Relaxed point defects in Al2SeO6 (Pnnm)

Each is one defect in a periodic cell, named by the atoms that it adds and removes. Nearby atoms may have rearranged, and its site needn't be the most stable one. Unless it was free, the lattice is the bulk crystal's, which may come from another functional.

One O vacancy (Al24O71Se12, charge +2), loosely relaxed in r2SCAN:
107
Lattice="-4.4746 -4.7742 -7.9274 -4.4746 -4.7742 7.9274 -4.4746 9.5484 0" pbc="T T T"
O -5.365 -3.227 -6.686
O -7.902 3.169 -6.616
Al -8.987 4.652 -6.236
Al -6.692 2.38 -5.452
Al -6.735 -2.388 -5.437
O -5.7 -0.794 -5.268
O -7.717 0.777 -5.251
O -7.716 5.544 -5.313
O -5.749 -5.607 -5.213
O -5.816 -3.293 -3.982
O -7.602 -1.511 -3.95
O -3.174 -1.511 -4.001
Se -6.715 0.003 -3.951
O -10.306 1.508 -3.965
O -5.809 1.501 -3.957
O -7.603 3.269 -3.966
Se -6.687 4.758 -3.956
Se -6.749 -4.783 -3.938
O -5.735 -5.556 -2.651
O -7.733 -3.973 -2.669
O -10.158 -0.782 -2.686
O -5.697 -0.779 -2.671
O -7.721 0.782 -2.664
O -3.234 0.77 -2.659
O -5.699 4 -2.655
O -7.734 5.543 -2.691
Al -2.277 -2.412 -2.454
Al -11.18 2.377 -2.459
Al -6.698 -2.374 -2.435
Al -6.71 2.384 -2.43
Al -8.982 -4.7 -1.557
Al -4.482 -4.778 -1.513
Al -8.948 0.005 -1.513
Al -4.477 -0.003 -1.507
Al -4.457 4.778 -1.511
O -7.959 -6.385 -1.257
O -5.483 -3.169 -1.297
O -9.972 -3.146 -1.297
O -7.94 -1.608 -1.29
O -3.459 -1.608 -1.292
O -9.993 1.598 -1.281
O -5.473 1.611 -1.29
O -7.955 3.163 -1.3
O -3.434 3.157 -1.294
O -5.468 6.428 -1.287
Se -9.071 -6.989 -0.001
O -5.38 -5.655 -0.001
O -9.967 -5.59 -0.001
O -8.096 -3.912 -0.001
Se -8.952 -2.369 -0.001
Se -4.474 -2.391 -0.001
O -9.849 -0.87 -0.001
O -5.367 -0.882 -0.001
O -0.697 -0.72 -0.001
O -8.063 0.887 -0.001
O -3.563 0.877 -0.001
Se -8.958 2.391 -0.001
Se -4.461 2.384 -0.001
O -5.34 3.903 -0.001
O -8.053 5.651 -0.001
O -3.556 5.664 -0.001
Se -4.424 7.171 -0.001
O -7.96 -6.385 1.255
O -5.483 -3.169 1.295
O -9.972 -3.146 1.295
O -7.94 -1.608 1.288
O -3.459 -1.609 1.291
O -9.994 1.598 1.278
O -5.473 1.61 1.288
O -7.955 3.162 1.298
O -3.435 3.157 1.293
O -5.468 6.427 1.285
Al -4.482 -4.778 1.511
Al -8.948 0.005 1.511
Al -4.477 -0.003 1.505
Al -4.457 4.778 1.51
Al -8.982 -4.7 1.556
Al -6.698 -2.374 2.433
Al -6.71 2.383 2.427
Al -2.277 -2.412 2.452
Al -11.18 2.377 2.457
O -5.735 -5.555 2.649
O -7.733 -3.973 2.668
O -10.159 -0.781 2.683
O -5.698 -0.779 2.669
O -7.721 0.782 2.662
O -3.235 0.77 2.657
O -5.699 4 2.653
O -7.734 5.543 2.689
Se -6.749 -4.784 3.936
O -7.602 -1.51 3.948
Se -6.716 0.003 3.95
O -5.817 -3.294 3.98
O -3.173 -1.51 4
O -10.307 1.508 3.963
O -5.809 1.502 3.955
O -7.602 3.269 3.964
Se -6.686 4.759 3.954
O -5.749 -5.607 5.211
O -7.717 0.777 5.25
O -5.699 -0.794 5.265
O -7.716 5.544 5.311
Al -6.734 -2.388 5.435
Al -6.692 2.38 5.45
Al -8.987 4.652 6.234
O -7.902 3.169 6.614
O -5.364 -3.227 6.684

One O vacancy (Al24O71Se12, charge +1, atomic moments summing to 0.8 μB), loosely relaxed in r2SCAN:
107
Lattice="-4.4746 -4.7742 -7.9274 -4.4746 -4.7742 7.9274 -4.4746 9.5484 0" pbc="T T T"
O -5.421 -3.237 -6.611
O -7.915 3.188 -6.614
Al -4.55 -4.853 -6.241
Al -6.702 -2.398 -5.474
Al -6.693 2.378 -5.465
O -5.703 -0.786 -5.265
O -7.723 0.784 -5.257
O -7.715 5.544 -5.306
O -5.752 -5.608 -5.209
O -5.825 -3.29 -3.965
O -7.601 -1.511 -3.964
O -3.17 -1.512 -3.984
Se -6.713 -0.002 -3.963
O -10.306 1.508 -3.963
O -5.815 1.503 -3.959
O -7.602 3.269 -3.968
Se -6.693 4.762 -3.963
Se -6.757 -4.776 -3.938
O -5.718 -5.551 -2.668
O -7.743 -3.976 -2.668
O -10.159 -0.785 -2.681
O -5.702 -0.779 -2.669
O -7.723 0.78 -2.668
O -3.248 0.773 -2.667
O -5.703 4.004 -2.658
O -7.733 5.546 -2.688
Al -6.707 -7.155 -2.459
Al -2.277 -2.405 -2.457
Al -6.71 -2.378 -2.445
Al -6.711 2.383 -2.439
Al -8.961 -4.76 -1.524
Al -4.486 -4.776 -1.517
Al -8.945 0 -1.513
Al -4.481 0.003 -1.51
Al -4.464 4.786 -1.511
O -7.908 -6.337 -1.324
O -9.968 -3.167 -1.292
O -5.487 -3.166 -1.298
O -7.942 -1.609 -1.292
O -3.465 -1.606 -1.291
O -9.987 1.598 -1.283
O -5.479 1.616 -1.291
O -7.953 3.162 -1.301
O -3.445 3.166 -1.294
O -5.475 6.433 -1.287
Se -8.92 -7.123 -0.001
O -9.851 -5.689 -0.001
O -5.376 -5.653 -0.001
O -8.073 -3.904 -0.001
Se -8.952 -2.386 -0.001
Se -4.479 -2.39 -0.001
O -9.847 -0.879 -0.001
O -5.37 -0.88 -0.001
O -0.728 -0.716 -0.001
O -8.064 0.885 -0.001
O -3.572 0.88 -0.001
Se -8.959 2.391 -0.001
Se -4.46 2.391 -0.001
O -5.346 3.911 -0.001
O -8.058 5.652 -0.001
O -3.567 5.681 -0.001
Se -4.434 7.195 -0.001
O -7.908 -6.337 1.323
O -9.968 -3.168 1.29
O -5.487 -3.166 1.296
O -7.942 -1.608 1.291
O -3.465 -1.606 1.289
O -9.988 1.597 1.28
O -5.479 1.616 1.289
O -7.953 3.162 1.299
O -3.446 3.166 1.292
O -5.476 6.433 1.284
Al -8.961 -4.76 1.522
Al -4.486 -4.777 1.515
Al -8.946 0 1.512
Al -4.481 0.003 1.508
Al -4.464 4.786 1.509
Al -6.71 -2.378 2.443
Al -6.712 2.383 2.437
Al -6.708 -7.155 2.457
Al -2.278 -2.405 2.455
O -5.719 -5.551 2.666
O -7.743 -3.976 2.667
O -10.16 -0.785 2.679
O -5.702 -0.779 2.667
O -7.723 0.78 2.666
O -3.249 0.774 2.665
O -5.703 4.004 2.656
O -7.734 5.546 2.686
Se -6.757 -4.777 3.936
O -5.825 -3.29 3.963
O -7.602 -1.511 3.962
O -3.17 -1.512 3.983
Se -6.714 -0.002 3.96
O -10.306 1.508 3.961
O -5.815 1.504 3.957
O -7.602 3.269 3.966
Se -6.693 4.762 3.962
O -5.751 -5.608 5.207
O -5.703 -0.786 5.262
O -7.722 0.784 5.255
O -7.715 5.545 5.304
Al -6.701 -2.398 5.472
Al -6.693 2.378 5.463
Al -4.549 -4.853 6.239
O -5.42 -3.237 6.609
O -7.915 3.188 6.612

One Al vacancy (Al23O72Se12, charge -3), loosely relaxed in r2SCAN:
107
Lattice="-4.4746 -4.7742 -7.9274 -4.4746 -4.7742 7.9274 -4.4746 9.5484 0" pbc="T T T"
O -5.587 -3.059 -6.706
O -7.838 3.057 -6.706
Al -6.697 -2.409 -5.497
Al -6.727 2.407 -5.498
O -5.702 -0.773 -5.253
O -7.722 0.771 -5.253
O -5.763 -5.581 -5.209
O -7.661 5.579 -5.208
Se -6.688 -4.818 -4.003
O -5.837 -3.268 -3.961
O -7.61 -1.505 -3.968
Se -6.712 -0.001 -3.974
O -5.814 1.503 -3.969
O -7.587 3.266 -3.961
Se -6.736 4.816 -4.003
O -3.125 -1.506 -3.944
O -10.299 1.503 -3.944
O -7.728 -3.998 -2.674
O -10.163 -0.787 -2.676
O -5.707 -0.786 -2.668
O -7.717 0.785 -2.668
O -3.261 0.786 -2.676
O -5.695 3.997 -2.675
O -5.711 -5.565 -2.633
O -7.712 5.563 -2.633
Al -6.721 -2.419 -2.479
Al -6.703 2.417 -2.48
Al -6.765 -7.153 -2.419
Al -6.658 7.151 -2.419
Al -8.919 -4.809 -1.506
Al -4.474 -4.775 -1.532
Al -8.942 -0.003 -1.523
Al -4.481 0.002 -1.523
Al -4.505 4.807 -1.506
O -7.945 -6.357 -1.291
O -9.943 -3.173 -1.297
O -5.491 -3.167 -1.29
O -7.926 -1.608 -1.305
O -3.476 -1.606 -1.3
O -9.947 1.604 -1.301
O -5.497 1.606 -1.306
O -7.933 3.164 -1.29
O -3.481 3.172 -1.296
O -5.479 6.355 -1.291
O -0.95 -0.953 -0.111
O -12.475 0.952 -0.112
O -5.36 -5.654 0.005
O -9.809 -5.619 -0.011
O -8.015 -3.879 -0.002
Se -8.936 -2.4 -0.002
Se -4.474 -2.384 -0.003
O -9.819 -0.885 -0.009
O -5.375 -0.877 -0.001
O -8.05 0.875 -0.001
O -3.604 0.883 -0.01
Se -8.95 2.383 -0.003
Se -4.488 2.398 -0.002
O -5.408 3.877 -0.002
O -3.615 5.618 -0.01
O -8.065 5.653 0.005
Se -8.983 -7.234 0.058
Se -4.442 7.233 0.058
O -7.933 -6.382 1.321
O -9.921 -3.174 1.304
O -5.493 -3.169 1.294
O -7.92 -1.599 1.288
O -3.483 -1.612 1.297
O -9.942 1.609 1.297
O -5.504 1.598 1.288
O -7.931 3.167 1.295
O -3.504 3.172 1.304
O -5.491 6.38 1.321
Al -8.937 -4.805 1.493
Al -8.96 -0.007 1.519
Al -4.464 0.005 1.519
Al -8.949 4.773 1.515
Al -4.487 4.802 1.493
Al -6.718 -2.395 2.454
Al -2.214 -2.361 2.461
Al -11.21 2.359 2.461
Al -6.706 2.393 2.454
O -5.698 -5.557 2.662
O -7.721 -4.002 2.667
O -10.14 -0.797 2.672
O -5.707 -0.781 2.664
O -7.717 0.779 2.664
O -3.284 0.796 2.672
O -5.703 3.999 2.667
O -7.726 5.555 2.662
Se -6.701 -4.786 3.971
O -5.828 -3.262 3.951
O -7.606 -1.51 3.962
O -3.187 -1.533 4.005
Se -6.712 -0.001 3.97
O -10.236 1.531 4.006
O -5.818 1.508 3.961
O -7.596 3.259 3.951
Se -6.723 4.784 3.971
O -5.69 -5.534 5.249
O -7.732 5.533 5.248
O -5.709 -0.778 5.255
O -7.713 0.776 5.255
Al -6.709 -2.39 5.492
Al -6.714 2.389 5.492
Al -4.476 -4.775 6.513
O -5.513 -3.167 6.604
O -7.91 3.165 6.605

One Al vacancy (Al23O72Se12, charge -2, atomic moments summing to 0.9 μB), loosely relaxed in r2SCAN:
107
Lattice="-4.4746 -4.7742 -7.9274 -4.4746 -4.7742 7.9274 -4.4746 9.5484 0" pbc="T T T"
O -5.591 -3.078 -6.714
O -7.833 3.077 -6.714
Al -6.7 -2.403 -5.486
Al -6.724 2.401 -5.487
O -5.703 -0.775 -5.253
O -7.722 0.773 -5.253
O -5.753 -5.577 -5.218
O -7.672 5.575 -5.218
Se -6.691 -4.809 -3.999
O -5.834 -3.267 -3.962
O -7.609 -1.505 -3.966
Se -6.712 -0.001 -3.97
O -5.815 1.503 -3.966
O -7.59 3.264 -3.962
Se -6.733 4.807 -3.999
O -3.126 -1.506 -3.948
O -10.298 1.503 -3.948
O -7.723 -4.005 -2.672
O -10.166 -0.785 -2.673
O -5.705 -0.786 -2.668
O -7.718 0.784 -2.668
O -3.256 0.783 -2.673
O -5.7 4.003 -2.672
O -5.708 -5.564 -2.645
O -7.716 5.561 -2.645
Al -6.717 -2.414 -2.473
Al -6.706 2.412 -2.473
Al -6.75 -7.154 -2.43
Al -6.674 7.152 -2.43
Al -8.925 -4.802 -1.509
Al -4.475 -4.775 -1.528
Al -8.941 -0.003 -1.521
Al -4.482 0.001 -1.521
Al -4.498 4.801 -1.509
O -7.945 -6.381 -1.279
O -9.946 -3.171 -1.297
O -5.486 -3.167 -1.292
O -7.928 -1.61 -1.303
O -3.467 -1.605 -1.296
O -9.956 1.603 -1.296
O -5.495 1.608 -1.303
O -7.937 3.165 -1.291
O -3.478 3.17 -1.297
O -5.479 6.379 -1.28
O -0.924 -0.928 -0.086
O -12.501 0.926 -0.085
O -5.364 -5.653 0.003
O -9.823 -5.617 -0.013
O -8.024 -3.885 -0.001
Se -8.939 -2.398 -0.002
Se -4.473 -2.387 -0.002
O -9.822 -0.883 -0.009
O -5.372 -0.88 -0.001
O -8.052 0.879 -0.001
O -3.601 0.881 -0.01
Se -8.951 2.385 -0.002
Se -4.485 2.395 -0.002
O -5.399 3.883 -0.001
O -3.6 5.615 -0.013
O -8.06 5.651 0.004
Se -9.002 -7.206 0.054
Se -4.422 7.205 0.054
O -7.948 -6.388 1.317
O -9.93 -3.171 1.303
O -5.488 -3.169 1.295
O -7.924 -1.602 1.288
O -3.474 -1.61 1.295
O -9.95 1.608 1.295
O -5.501 1.6 1.288
O -7.936 3.167 1.296
O -3.494 3.169 1.303
O -5.477 6.387 1.317
Al -8.944 -4.793 1.5
Al -4.475 -4.775 1.516
Al -8.956 -0.005 1.515
Al -4.468 0.004 1.515
Al -4.479 4.792 1.5
Al -6.716 -2.392 2.451
Al -2.22 -2.367 2.458
Al -11.204 2.365 2.458
Al -6.708 2.39 2.451
O -5.702 -5.556 2.666
O -7.722 -4 2.667
O -10.15 -0.79 2.668
O -5.705 -0.781 2.665
O -7.719 0.779 2.665
O -3.275 0.789 2.669
O -5.702 3.998 2.667
O -7.723 5.555 2.666
Se -6.707 -4.781 3.968
O -5.826 -3.264 3.955
O -7.606 -1.509 3.961
O -3.179 -1.528 4.005
Se -6.712 -0.001 3.967
O -10.246 1.526 4.004
O -5.818 1.507 3.961
O -7.598 3.261 3.955
Se -6.716 4.778 3.967
O -5.694 -5.541 5.254
O -5.708 -0.78 5.256
O -7.716 0.778 5.255
O -7.728 5.54 5.254
Al -6.714 -2.388 5.486
Al -6.71 2.387 5.486
Al -4.475 -4.775 6.471
O -5.503 -3.167 6.609
O -7.92 3.166 6.609

One interstitial O atom (Al24O73Se12, charge -2), loosely relaxed in r2SCAN:
109
Lattice="-4.4746 -4.7742 -7.9274 -4.4746 -4.7742 7.9274 -4.4746 9.5484 0" pbc="T T T"
O -5.498 -3.165 -6.666
O -8.136 3.063 -6.692
Al -8.901 4.774 -6.413
Al -6.805 2.384 -5.582
Al -6.706 -2.386 -5.497
O -5.708 -5.564 -5.284
O -5.711 -0.775 -5.289
O -7.75 0.769 -5.291
O -7.848 5.67 -5.216
Se -6.534 4.742 -4.08
Se -6.696 -4.781 -3.984
O -5.825 -3.261 -3.984
O -7.602 -1.503 -3.985
O -3.236 -1.409 -3.987
Se -6.713 0.012 -3.986
O -10.309 1.504 -3.985
O -5.82 1.499 -4.004
O -7.527 3.245 -3.996
O -5.699 -5.568 -2.689
O -7.705 -4 -2.686
O -10.175 -0.772 -2.697
O -5.702 -0.777 -2.691
O -7.727 0.783 -2.687
O -3.252 0.827 -2.681
O -7.77 5.571 -2.704
Al -6.702 -2.388 -2.472
Al -2.338 -2.411 -2.516
Al -11.186 2.377 -2.457
Al -6.734 2.414 -2.447
O -5.898 4.012 -2.389
Al -8.902 4.761 -1.558
Al -4.504 4.764 -1.578
Al -8.926 -4.765 -1.521
Al -8.939 -0.001 -1.508
Al -4.475 0.011 -1.543
O -5.549 6.386 -1.351
O -7.931 -6.383 -1.307
O -9.938 -3.182 -1.331
O -5.493 -3.174 -1.309
O -7.897 -1.614 -1.313
O -3.488 -1.597 -1.314
O -9.997 1.587 -1.294
O -5.489 1.588 -1.302
O -7.991 3.123 -1.286
O -3.46 3.171 -1.317
O -9.857 -0.92 -0.148
O -0.966 -0.856 -0.062
O -3.663 5.643 -0.058
Se -4.596 7.146 -0.064
Se -8.953 -7.162 -0.015
O -9.844 -5.653 -0.03
O -5.378 -5.654 -0.005
O -8.051 -3.884 -0.01
Se -8.96 -2.371 -0.027
Se -4.49 -2.392 -0.025
O -5.375 -0.877 -0.015
O -12.54 0.873 -0.022
O -8.098 0.864 0.016
O -3.566 0.873 -0.029
Se -8.978 2.361 0.021
Se -4.465 2.385 -0.022
O -5.374 3.859 0.034
O -8.07 5.654 -0.006
O -9.995 -3.194 1.241
O -5.6 6.32 1.237
O -7.955 -6.355 1.265
O -5.497 -3.16 1.274
O -7.998 -1.598 1.312
O -3.467 -1.612 1.269
O -9.975 1.642 1.327
O -5.445 1.604 1.28
O -7.939 3.173 1.294
O -3.441 3.166 1.271
Al -8.956 -4.751 1.495
Al -4.498 -4.79 1.498
Al -4.456 -0.001 1.483
Al -4.496 4.771 1.472
Al -9.081 -0.047 1.75
O -10.764 -0.72 2
Al -6.701 -2.366 2.428
Al -2.258 -2.401 2.428
Al -6.677 2.4 2.418
Al -6.788 -7.147 2.463
O -5.751 -5.533 2.642
O -7.733 -3.95 2.646
O -7.558 0.794 2.582
O -3.235 0.777 2.645
O -5.628 -0.786 2.655
O -5.699 3.999 2.655
O -7.749 5.544 2.665
O -9.331 -0.378 3.577
Se -6.734 -4.751 3.947
O -5.788 -3.288 3.944
O -3.129 -1.511 3.947
Se -6.648 0.024 3.939
O -7.602 3.255 3.946
O -7.453 -1.539 3.954
O -5.761 1.536 3.968
O -10.395 1.689 3.954
Se -6.724 4.765 3.951
O -5.754 -5.542 5.238
O -7.735 5.547 5.244
O -5.646 -0.765 5.25
O -7.672 0.78 5.254
Al -6.68 -2.366 5.459
Al -6.71 2.391 5.481
Al -4.508 -4.79 6.388
O -5.481 -3.157 6.608
O -7.988 3.157 6.593

One interstitial O atom (Al24O73Se12, charge -1, atomic moments summing to 0.9 μB), loosely relaxed in r2SCAN:
109
Lattice="-4.4746 -4.7742 -7.9274 -4.4746 -4.7742 7.9274 -4.4746 9.5484 0" pbc="T T T"
O -5.464 -3.174 -6.632
O -8.117 3.087 -6.639
Al -8.908 4.772 -6.393
Al -6.741 2.365 -5.582
Al -6.7 -2.387 -5.495
O -5.702 -5.559 -5.269
O -5.695 -0.776 -5.286
O -7.734 0.775 -5.281
O -7.693 5.578 -5.216
Se -6.703 -4.781 -3.982
O -5.809 -3.269 -3.985
O -7.588 -1.5 -3.989
O -3.202 -1.428 -3.972
Se -6.695 0.011 -3.993
O -10.311 1.504 -3.989
O -5.814 1.519 -4.008
O -7.503 3.299 -4.002
Se -6.644 4.839 -3.861
O -5.696 -5.566 -2.687
O -7.704 -4.006 -2.697
O -10.176 -0.778 -2.739
O -5.689 -0.768 -2.695
O -7.712 0.791 -2.694
O -3.265 0.827 -2.679
O -7.786 5.602 -2.663
Al -6.691 -2.39 -2.483
Al -11.183 2.372 -2.466
Al -6.721 2.407 -2.455
Al -2.298 -2.325 -2.442
O -5.86 4.058 -2.4
Al -8.927 -0.02 -1.563
Al -8.927 -4.791 -1.54
Al -4.484 -4.785 -1.512
Al -4.487 0.023 -1.529
Al -4.478 4.787 -1.498
O -9.938 -3.225 -1.369
O -7.924 -6.397 -1.308
O -5.49 -3.166 -1.309
O -7.879 -1.629 -1.34
O -3.495 -1.578 -1.289
O -9.98 1.588 -1.304
O -5.492 1.611 -1.299
O -7.982 3.137 -1.299
O -3.465 3.179 -1.301
O -5.542 6.402 -1.302
O -9.876 -0.97 -0.303
Se -8.961 -2.4 -0.076
Se -8.936 -7.174 -0.007
O -9.829 -5.674 -0.022
O -5.386 -5.654 -0.006
O -8.035 -3.904 -0.039
Se -4.504 -2.382 -0.006
O -5.386 -0.869 -0.006
O -0.949 -0.853 -0.034
O -8.113 0.845 0.013
O -12.524 0.862 -0.003
O -3.577 0.881 -0.019
Se -8.979 2.367 0.004
Se -4.468 2.392 -0.003
O -5.366 3.879 0.037
O -8.079 5.661 -0.001
O -3.637 5.665 -0.02
Se -4.572 7.164 -0.023
O -9.981 -3.247 1.2
O -7.933 -6.38 1.284
O -5.511 -3.158 1.28
O -7.996 -1.597 1.261
O -3.481 -1.607 1.284
O -9.968 1.647 1.324
O -5.466 1.608 1.285
O -7.943 3.172 1.278
O -3.445 3.167 1.283
O -5.579 6.339 1.258
Al -8.938 -4.77 1.475
Al -4.497 -4.781 1.503
Al -4.472 0.004 1.5
Al -4.493 4.776 1.5
Al -9.015 -0.006 1.607
O -10.566 -0.877 1.751
Al -6.739 -2.359 2.418
Al -2.261 -2.396 2.436
Al -6.703 2.396 2.424
Al -6.729 -7.141 2.483
O -7.737 -3.959 2.642
O -7.637 0.797 2.612
O -3.238 0.779 2.649
O -5.719 3.996 2.641
O -5.731 -5.53 2.663
O -5.68 -0.78 2.654
O -7.755 5.551 2.664
O -9.62 -0.475 3.38
Se -6.738 -4.737 3.95
O -5.819 -3.257 3.945
O -3.133 -1.51 3.948
Se -6.692 0.015 3.943
O -7.621 3.259 3.943
Se -6.73 4.765 3.941
O -7.552 -1.512 3.953
O -5.802 1.52 3.96
O -10.364 1.68 4.061
O -5.682 -0.779 5.242
O -7.732 0.777 5.238
O -7.731 5.545 5.246
O -5.746 -5.509 5.256
Al -6.699 -2.368 5.468
Al -6.718 2.39 5.48
Al -4.491 -4.781 6.402
O -5.478 -3.162 6.624
O -7.982 3.158 6.614

One interstitial O atom (Al24O73Se12, charge -3, atomic moments summing to 0.9 μB), loosely relaxed in r2SCAN:
109
Lattice="-4.4746 -4.7742 -7.9274 -4.4746 -4.7742 7.9274 -4.4746 9.5484 0" pbc="T T T"
O -5.534 -3.159 -6.707
O -8.132 3.069 -6.705
Al -8.904 4.787 -6.424
Al -6.825 2.374 -5.561
Al -6.703 -2.393 -5.503
O -5.709 -5.565 -5.289
O -5.703 -0.799 -5.294
O -7.736 0.735 -5.298
O -7.899 5.734 -5.325
Se -6.47 4.716 -4.099
Se -6.687 -4.787 -3.982
O -5.825 -3.267 -3.982
O -7.595 -1.52 -3.983
O -3.264 -1.382 -3.986
Se -6.698 -0.01 -3.985
O -5.775 1.441 -3.999
O -10.304 1.506 -3.984
O -7.545 3.093 -3.998
O -5.702 -5.568 -2.681
O -7.704 -4.002 -2.685
O -10.175 -0.771 -2.7
O -5.695 -0.801 -2.681
O -7.711 0.749 -2.677
O -3.259 0.839 -2.677
O -7.835 5.64 -2.603
Al -6.7 -2.396 -2.462
Al -2.364 -2.43 -2.528
Al -11.184 2.379 -2.456
Al -6.745 2.405 -2.467
O -5.847 3.951 -2.379
Al -4.505 4.762 -1.582
Al -8.926 -4.762 -1.522
Al -8.935 -0.005 -1.509
Al -4.475 0.011 -1.54
Al -8.904 4.77 -1.54
O -7.933 -6.378 -1.316
O -9.942 -3.184 -1.333
O -5.529 -3.169 -1.265
O -7.903 -1.618 -1.313
O -3.488 -1.582 -1.293
O -9.994 1.584 -1.301
O -5.493 1.577 -1.291
O -7.99 3.12 -1.277
O -3.451 3.172 -1.307
O -5.548 6.383 -1.348
O -9.866 -0.926 -0.17
O -0.967 -0.855 -0.065
O -12.552 0.878 -0.056
O -3.659 5.641 -0.06
Se -4.596 7.146 -0.068
Se -8.96 -7.155 -0.02
O -5.381 -5.652 -0.002
O -9.849 -5.643 -0.042
O -8.056 -3.882 -0.01
Se -8.97 -2.372 -0.024
Se -4.495 -2.387 -0.017
O -5.379 -0.869 0
O -8.101 0.859 0.019
O -3.563 0.871 -0.027
Se -8.98 2.362 0.021
Se -4.463 2.382 -0.023
O -5.371 3.856 0.048
O -8.08 5.659 0.033
O -7.955 -6.334 1.242
O -10.004 -3.2 1.239
O -5.594 6.319 1.244
O -5.502 -3.149 1.291
O -8 -1.593 1.306
O -3.467 -1.607 1.279
O -9.975 1.644 1.319
O -5.44 1.607 1.283
O -7.942 3.178 1.299
O -3.441 3.163 1.274
Al -4.511 -4.784 1.507
Al -8.959 -4.749 1.495
Al -4.453 0.001 1.485
Al -4.488 4.767 1.47
Al -9.069 -0.034 1.755
O -10.725 -0.765 1.994
Al -6.708 -2.362 2.431
Al -2.255 -2.4 2.427
Al -6.67 2.41 2.415
Al -6.812 -7.16 2.473
O -5.769 -5.518 2.635
O -7.741 -3.936 2.644
O -7.524 0.802 2.562
O -3.234 0.775 2.648
O -5.62 -0.785 2.66
O -5.697 4.003 2.656
O -7.749 5.546 2.67
O -9.264 -0.317 3.555
Se -6.743 -4.748 3.948
O -5.791 -3.288 3.944
O -3.126 -1.514 3.947
Se -6.644 0.028 3.937
O -10.381 1.772 3.95
O -7.599 3.261 3.943
O -7.44 -1.542 3.959
O -5.757 1.544 3.973
Se -6.721 4.77 3.951
O -5.77 -5.526 5.246
O -5.642 -0.76 5.249
O -7.735 5.549 5.24
O -7.662 0.783 5.257
Al -6.682 -2.364 5.458
Al -6.71 2.395 5.481
Al -4.52 -4.783 6.381
O -5.482 -3.146 6.593
O -7.992 3.162 6.582

One interstitial Al atom (Al25O72Se12, charge +3), loosely relaxed in r2SCAN:
109
Lattice="-4.4746 -4.7742 -7.9274 -4.4746 -4.7742 7.9274 -4.4746 9.5484 0" pbc="T T T"
O -5.518 -3.152 -6.654
O -7.85 3.277 -6.662
Al -4.751 -4.778 -6.386
Al -6.75 -2.381 -5.456
Al -6.709 2.322 -5.441
O -7.701 5.506 -5.422
O -5.7 -0.788 -5.25
O -7.715 0.777 -5.256
O -5.755 -5.597 -5.211
O -5.829 -3.289 -3.966
O -3.148 -1.509 -3.967
Se -6.693 -0.013 -3.956
O -10.305 1.51 -3.965
O -5.798 1.505 -3.967
O -7.579 3.271 -3.993
Se -6.766 -4.774 -3.929
O -7.611 -1.502 -3.943
Se -6.71 4.772 -3.92
O -5.729 -5.558 -2.656
O -10.176 -0.776 -2.662
O -5.703 -0.778 -2.658
O -7.705 0.794 -2.68
O -3.244 0.774 -2.658
O -5.671 3.991 -2.717
O -7.749 5.554 -2.717
O -7.741 -3.98 -2.645
Al -6.72 -7.166 -2.462
Al -6.707 -2.382 -2.44
Al -2.271 -2.37 -2.441
Al -6.675 2.366 -2.442
Al -8.921 0.009 -1.574
Al -8.948 -4.774 -1.505
Al -4.512 -4.76 -1.52
Al -4.473 -0.002 -1.497
Al -4.435 4.757 -1.519
O -7.931 -6.401 -1.261
O -5.499 -3.167 -1.29
O -9.966 -3.15 -1.261
O -7.965 -1.594 -1.268
O -3.474 -1.615 -1.288
O -9.955 1.587 -1.29
O -5.473 1.611 -1.288
O -7.928 3.178 -1.322
O -3.448 3.163 -1.289
O -5.492 6.369 -1.322
Se -8.902 2.404 -0.053
Se -8.969 -7.128 0
O -5.38 -5.691 0.001
O -9.849 -5.641 0.011
O -8.045 -3.91 0.011
Se -8.927 -2.423 0.001
Se -4.481 -2.394 0.008
O -5.373 -0.885 0.008
O -0.925 -0.891 -0.01
O -9.858 -0.807 0.007
O -12.513 0.802 0.007
O -8.022 0.888 -0.011
O -3.574 0.882 0.008
Se -4.467 2.391 0.008
O -5.357 3.908 -0.016
O -8.066 5.636 -0.016
O -3.568 5.687 0
Se -4.518 7.142 -0.049
Al -11.186 -0.003 0.966
O -7.947 -6.403 1.295
O -5.485 -3.18 1.298
O -9.949 -3.149 1.296
O -7.907 -1.623 1.274
O -3.466 -1.616 1.293
O -10.043 1.489 1.267
O -5.483 1.613 1.293
O -7.984 3.116 1.309
O -3.463 3.177 1.299
O -5.438 6.428 1.31
Al -8.948 -4.775 1.542
Al -4.482 -4.779 1.515
Al -8.673 0.007 1.54
Al -4.474 -0.001 1.51
Al -4.466 4.775 1.515
Al -6.714 -7.102 2.486
Al -6.674 -2.395 2.471
Al -2.281 -2.405 2.464
O -10.198 -0.737 2.508
Al -6.666 2.402 2.465
O -5.707 -5.555 2.671
O -7.721 -3.99 2.677
O -5.69 -0.777 2.676
O -7.668 0.82 2.717
O -3.258 0.774 2.677
O -5.697 4.007 2.665
O -7.726 5.538 2.665
O -10.318 1.499 3.933
Se -6.727 -4.765 3.972
O -5.81 -3.276 3.984
O -7.593 -1.489 3.962
O -3.177 -1.509 3.998
Se -6.656 -0.003 3.998
O -5.771 1.506 3.998
O -7.594 3.261 3.963
Se -6.712 4.772 3.96
O -5.715 -5.572 5.248
O -5.681 -0.797 5.282
O -7.693 0.781 5.272
O -7.72 5.548 5.265
Al -6.715 -2.395 5.486
Al -6.703 2.39 5.465
Al -4.501 -4.785 6.355
O -7.941 3.184 6.639
O -5.457 -3.182 6.659
